Relaxed point defects in InNbO3 (R-3)

Each is one defect in a periodic cell, named by the atoms that it adds and removes. Nearby atoms may have rearranged, and its site needn't be the most stable one. Unless it was free, the lattice is the bulk crystal's, which may come from another functional.

O in place of one Nb atom (In12Nb11O37, charge -5), loosely relaxed in r2SCAN+rVV10:
60
Lattice="5.2734 -9.1338 0 -2.6367 -7.6115 6.9783 -7.9101 -1.5223 -6.9783" pbc="T T T"
O -4.276 -7.766 -5.907
O -6.875 -3.185 -5.903
In -2.64 -10.594 -4.54
In -5.189 -6.026 -4.529
In -0.087 -9.162 -2.578
In -5.21 -9.031 -2.568
In -2.628 -4.667 -2.583
In -2.586 -13.653 -2.532
O -3.588 -15.382 -1.186
O -0.781 -10.768 -1.227
O -3.427 -9.061 -1.24
O -6.235 -7.401 -1.158
O -3.548 -6.272 -1.155
O -0.651 -4.533 -1.163
O -3.535 -2.963 -1.202
O -5.974 -13.597 -1.066
O -3.548 -12.251 -1.052
O -6.091 -10.762 -1.119
O -8.532 -9.124 -1.145
O 1.914 -9.131 -1.149
O -0.963 -7.53 -1.119
O 1.655 -6.285 -1.135
O -6.029 -4.545 -1.109
O -0.92 -1.661 -1.141
Nb -5.263 -15.14 -0.179
Nb 2.555 -10.734 -0.215
Nb -7.751 -10.704 -0.142
Nb -0.106 -6.091 -0.099
Nb -5.101 -6.02 -0.113
Nb -0.318 -12.034 0.025
Nb -2.625 -8.016 0.03
Nb -4.916 -12.035 0.12
Nb -7.85 -7.585 0.05
Nb 2.627 -7.61 0.079
Nb 0.046 -2.995 0.076
O -4.297 -16.583 1.018
O 0.808 -13.679 0.978
O -6.926 -12.031 1.031
O 1.004 -10.839 1.042
O -4.478 -10.245 1.003
O 3.348 -9.148 1.035
O -1.668 -6.185 1.024
O 0.755 -4.559 1.046
O -1.581 -15.428 1.119
O -4.54 -13.813 1.103
O -7.218 -9.135 1.092
O -4.258 -7.435 1.087
O 0.969 -7.422 1.108
O -1.643 -2.871 1.057
O -1.705 -9.073 1.201
O -1.618 -12.2 1.274
O -4.215 -11.404 1.902
In -2.673 -4.586 2.377
In -2.664 -13.728 2.54
In 0.074 -9.199 2.515
In -5.4 -8.774 2.577
In 0.024 -12.236 4.461
In -2.556 -7.602 4.475
O 1.635 -15.038 5.809
O -0.945 -10.456 5.808
